Relaxed point defects in Cd3SiO4F2 (Cmc21)

Each is one defect in a periodic cell, named by the atoms that it adds and removes. Nearby atoms may have rearranged, and its site needn't be the most stable one. Unless it was free, the lattice is the bulk crystal's, which may come from another functional.

Br in place of one O atom (BrCd48F32O63Si16, charge +1), loosely relaxed in r2SCAN:
160
Lattice="8.8503 -10.6719 0 8.8503 10.6719 0 8.8503 0 10.6865" pbc="T T T"
Cd 8.769 -6.533 0.065
Cd 4.476 -1.287 0.123
Cd 13.279 -1.244 0.1
Cd 8.891 4.073 0.138
F 2.996 0.1 1.166
F 7.464 -5.168 1.294
F 10.268 -5.157 1.336
O 8.859 -2.387 1.332
F 5.794 0.199 1.294
F 11.902 0.157 1.284
F 14.64 0.232 1.283
O 4.494 3.011 1.344
O 13.288 2.972 1.326
F 7.522 5.529 1.285
F 10.257 5.516 1.304
O 8.864 8.28 1.334
Br 10.497 -8.073 1.612
O 5.73 -2.664 1.608
O 11.992 -2.712 1.596
O 14.565 -2.544 1.553
O 7.62 2.641 1.58
O 10.186 2.654 1.605
O 16.37 2.716 1.614
O 12 8.002 1.586
O 13.545 -4.839 2.092
O 8.884 0.391 2.18
O 17.516 0.362 2.245
O 13.272 5.757 2.16
Si 13.336 -3.248 2.373
Si 8.899 2 2.398
Si 13.282 7.364 2.399
Cd 7.227 -1.191 2.493
Cd 10.494 -1.228 2.487
Cd 16.032 -1.244 2.532
Cd 6.187 4.068 2.489
Cd 11.655 4.127 2.506
Cd 14.847 4.185 2.549
Cd 10.484 9.43 2.468
Si 17.388 1.909 2.565
Cd 11.96 -6.162 2.739
Cd 8.844 -4.076 2.809
Cd 4.39 1.268 2.765
Cd 13.264 1.265 2.8
Cd 8.878 6.593 2.821
F 5.779 -0.162 3.941
F 20.719 -0.177 3.907
F 10.213 -5.525 4.009
F 16.334 -5.511 3.979
O 13.279 -2.971 3.984
F 11.896 -0.198 3.951
F 14.646 -0.164 3.995
O 8.868 2.372 3.995
F 10.245 5.149 3.979
F 16.332 5.154 3.976
O 13.274 7.715 3.998
O 17.577 2.355 4.091
O 11.996 -8.057 4.287
O 14.581 -7.986 4.28
O 7.549 -2.664 4.259
O 10.128 -2.666 4.272
O 16.42 -2.678 4.288
O 19.001 -2.666 4.271
O 11.996 2.657 4.273
O 14.579 2.651 4.275
O 13.194 -5.767 4.773
O 13.293 4.916 4.821
O 8.839 -0.404 4.867
O 17.711 -0.408 4.883
Si 13.273 -7.385 5.073
Si 8.832 -2.016 5.065
Si 17.712 -2.021 5.077
Cd 7.216 1.204 5.144
Si 13.288 3.307 5.068
Cd 11.61 -4.083 5.217
Cd 14.9 -4.145 5.163
Cd 10.49 1.207 5.165
Cd 19.325 1.191 5.194
Cd 11.661 6.54 5.181
Cd 14.901 6.551 5.177
Cd 16.031 1.165 5.291
Cd 13.275 -1.268 5.468
Cd 8.872 4.069 5.481
Cd 17.677 4.089 5.533
Cd 13.277 9.417 5.459
F 16.327 -5.168 6.622
F 5.819 0.184 6.625
F 11.906 0.188 6.607
F 20.767 0.182 6.619
F 10.248 5.508 6.646
O 13.286 -7.69 6.675
F 10.221 -5.142 6.668
O 8.833 -2.39 6.662
O 17.718 -2.38 6.676
F 14.642 0.124 6.679
O 13.289 2.962 6.669
F 16.308 5.532 6.653
O 16.415 -8.017 6.923
O 12.012 -2.67 6.933
O 14.587 -2.677 6.929
O 20.841 -2.651 6.94
O 18.989 2.68 6.946
O 14.569 8.019 6.937
O 10.151 2.676 6.959
O 16.406 2.677 6.987
O 13.288 -4.933 7.464
O 17.703 0.417 7.53
O 13.28 5.759 7.486
O 8.895 0.407 7.574
Si 13.303 -3.329 7.728
Si 8.851 2.027 7.733
Si 13.281 7.367 7.735
Cd 14.909 -6.549 7.827
Cd 10.487 -1.262 7.76
Cd 19.337 -1.202 7.836
Si 17.71 2.025 7.764
Cd 16.073 9.459 7.841
Cd 16.096 -1.233 7.863
Cd 11.674 4.13 7.858
Cd 14.895 4.147 7.857
Cd 20.502 4.134 7.856
Cd 17.71 -4.07 8.128
Cd 13.336 1.264 8.138
Cd 22.134 1.269 8.134
Cd 17.674 6.595 8.172
F 12.012 -0.311 9.175
O 17.684 -8.281 9.34
F 16.293 -5.488 9.275
F 19.063 -5.534 9.307
O 13.29 -2.985 9.327
O 22.135 -2.971 9.341
F 14.702 -0.19 9.323
F 20.756 -0.177 9.287
F 23.507 -0.177 9.282
F 16.316 5.142 9.329
F 19.087 5.169 9.312
O 17.729 2.377 9.361
O 16.421 -2.691 9.627
O 18.997 -2.678 9.607
O 12.028 2.591 9.604
O 14.597 2.664 9.622
O 20.852 2.658 9.61
O 23.43 2.673 9.611
O 16.396 7.977 9.623
O 18.982 8.026 9.604
Cd 10.488 0.992 10.129
O 13.227 4.898 10.141
O 13.277 -5.745 10.167
O 17.714 -0.425 10.191
O 17.643 10.246 10.228
Si 17.711 -2.033 10.418
Si 13.297 3.296 10.414
Si 22.135 3.32 10.411
Si 17.682 8.627 10.422
Cd 14.892 -4.128 10.522
Cd 20.485 -4.131 10.488
Cd 16.099 1.194 10.514
Cd 19.346 1.195 10.512
Cd 24.9 1.203 10.497
Cd 14.88 6.509 10.54
Cd 20.497 6.553 10.509

Br in place of one O atom (BrCd24F16O31Si8, charge +1), relaxed in HSE06:
80
Lattice="-8.8503 0 5.3432 -8.8503 0 -5.3432 0 -10.6719 0" pbc="T T T"
Cd -8.928 -6.536 -5.255
F -10.254 -5.16 -4.052
F -7.428 -5.153 -4.002
O -8.843 -2.406 -4.015
Br -7.214 -8.083 -3.715
O -10.179 -7.979 -3.72
O -9.064 -10.347 -3.079
Cd -7.223 -1.278 -2.882
Si -9.169 -8.799 -2.776
Cd -11.699 -6.474 -2.787
Cd -10.559 -1.323 -2.833
Cd -13.216 -9.394 -2.577
Cd -4.501 -9.383 -2.563
Cd -5.734 -6.155 -2.608
Cd -8.86 -4.084 -2.521
F -14.55 -0.289 -1.521
F -5.858 -0.188 -1.454
F -10.229 -5.515 -1.362
O -13.255 -3 -1.36
O -4.434 -2.958 -1.352
F -11.874 -0.173 -1.368
F -3.083 -0.147 -1.389
O -8.969 -8.333 -1.258
F -7.475 -5.516 -1.342
O -14.528 -8.076 -1.087
O -11.97 -8.005 -1.071
O -3.123 -7.975 -1.053
O -7.592 -2.659 -1.071
O -5.7 -8.044 -1.046
O -10.153 -2.68 -1.046
O -13.319 -5.77 -0.554
O -4.51 -5.76 -0.574
Cd -16.064 -9.675 -0.535
O -8.86 -0.399 -0.415
Si -13.266 -7.37 -0.28
Si -4.428 -7.368 -0.261
Si -8.873 -2.011 -0.259
Cd -7.226 -9.474 -0.161
Cd -1.657 -9.462 -0.186
Cd -14.923 -4.111 -0.193
Cd -2.834 -4.129 -0.191
Cd -10.536 -9.508 -0.078
Cd -11.663 -4.143 -0.117
Cd -6.097 -4.067 -0.121
Cd -13.241 -1.278 0.102
Cd -4.433 -1.248 0.1
Cd -8.835 -6.593 0.163
F -14.731 -10.603 1.168
F -5.788 -10.479 1.244
F -3.046 -10.506 1.277
F -11.959 -10.445 1.341
O -13.226 -7.654 1.334
O -4.403 -7.666 1.34
F -10.193 -5.157 1.289
F -7.46 -5.153 1.326
O -8.862 -2.381 1.336
O -10.104 -8.031 1.602
O -7.546 -7.995 1.615
O -14.529 -2.723 1.59
O -3.154 -2.693 1.566
O -5.699 -2.649 1.588
O -11.955 -2.515 1.592
O -4.46 -4.923 2.111
O -12.993 -4.826 2.101
O -8.785 -10.259 2.263
Si -8.823 -8.645 2.413
Si -4.429 -3.327 2.384
Si -13.192 -3.237 2.384
Cd -7.209 -1.26 2.418
Cd -11.549 -6.61 2.487
Cd -6.052 -6.546 2.536
Cd -10.452 -1.156 2.539
Cd -8.861 -4.051 2.806
O -8.855 -8.277 4.013
F -10.263 -5.486 3.961
F -7.498 -5.508 3.981
O -10.148 -2.682 4.275
O -7.574 -2.64 4.264
O -8.912 -0.423 4.896
Si -8.87 -2.038 5.078

Br in place of one O atom (BrCd24F16O31Si8, atomic moments summing to 0.5 μB), relaxed in HSE06:
80
Lattice="-8.8503 0 5.3432 -8.8503 0 -5.3432 0 -10.6719 0" pbc="T T T"
Cd -8.931 -6.534 -5.253
F -10.258 -5.156 -4.049
F -7.429 -5.157 -4.004
O -8.845 -2.411 -4.017
Br -7.212 -8.089 -3.708
O -10.182 -7.983 -3.719
O -9.061 -10.352 -3.078
Cd -7.225 -1.277 -2.884
Si -9.172 -8.804 -2.774
Cd -11.699 -6.472 -2.787
Cd -10.558 -1.326 -2.834
Cd -13.213 -9.394 -2.576
Cd -4.505 -9.384 -2.563
Cd -5.733 -6.145 -2.609
Cd -8.86 -4.088 -2.519
F -14.54 -0.294 -1.521
F -10.228 -5.519 -1.357
O -13.256 -3 -1.364
O -4.431 -2.957 -1.358
F -11.871 -0.175 -1.37
F -5.86 -0.191 -1.448
F -3.089 -0.147 -1.39
O -8.973 -8.335 -1.258
F -7.484 -5.523 -1.342
O -14.528 -8.077 -1.086
O -11.968 -8.004 -1.067
O -3.122 -7.975 -1.052
O -7.592 -2.657 -1.071
O -5.702 -8.042 -1.043
O -10.156 -2.679 -1.043
O -13.32 -5.771 -0.561
O -4.508 -5.759 -0.576
Cd -16.062 -9.682 -0.537
O -8.862 -0.4 -0.413
Si -13.267 -7.37 -0.281
Si -4.427 -7.368 -0.261
Si -8.874 -2.012 -0.258
Cd -7.227 -9.473 -0.161
Cd -1.658 -9.462 -0.19
Cd -14.923 -4.113 -0.193
Cd -2.836 -4.131 -0.192
Cd -10.534 -9.51 -0.076
Cd -11.666 -4.147 -0.117
Cd -6.097 -4.068 -0.127
Cd -13.238 -1.278 0.101
Cd -4.435 -1.247 0.101
Cd -8.835 -6.592 0.167
F -14.728 -10.6 1.168
F -5.787 -10.473 1.248
F -3.042 -10.505 1.278
F -11.96 -10.44 1.342
O -13.23 -7.652 1.332
O -4.403 -7.667 1.338
F -10.192 -5.153 1.291
F -7.456 -5.148 1.328
O -8.86 -2.382 1.335
O -10.103 -8.032 1.607
O -7.543 -7.994 1.617
O -14.529 -2.721 1.59
O -5.702 -2.65 1.588
O -3.156 -2.69 1.564
O -11.953 -2.508 1.591
O -4.459 -4.921 2.105
O -12.984 -4.821 2.09
O -8.783 -10.257 2.263
Si -8.82 -8.644 2.415
Si -4.431 -3.326 2.381
Si -13.189 -3.234 2.379
Cd -7.208 -1.257 2.42
Cd -11.551 -6.608 2.487
Cd -6.05 -6.543 2.537
Cd -10.45 -1.151 2.54
Cd -8.86 -4.051 2.807
O -8.851 -8.276 4.014
F -10.263 -5.486 3.959
F -7.499 -5.513 3.982
O -10.15 -2.68 4.275
O -7.574 -2.638 4.266
O -8.917 -0.424 4.899
Si -8.872 -2.039 5.078
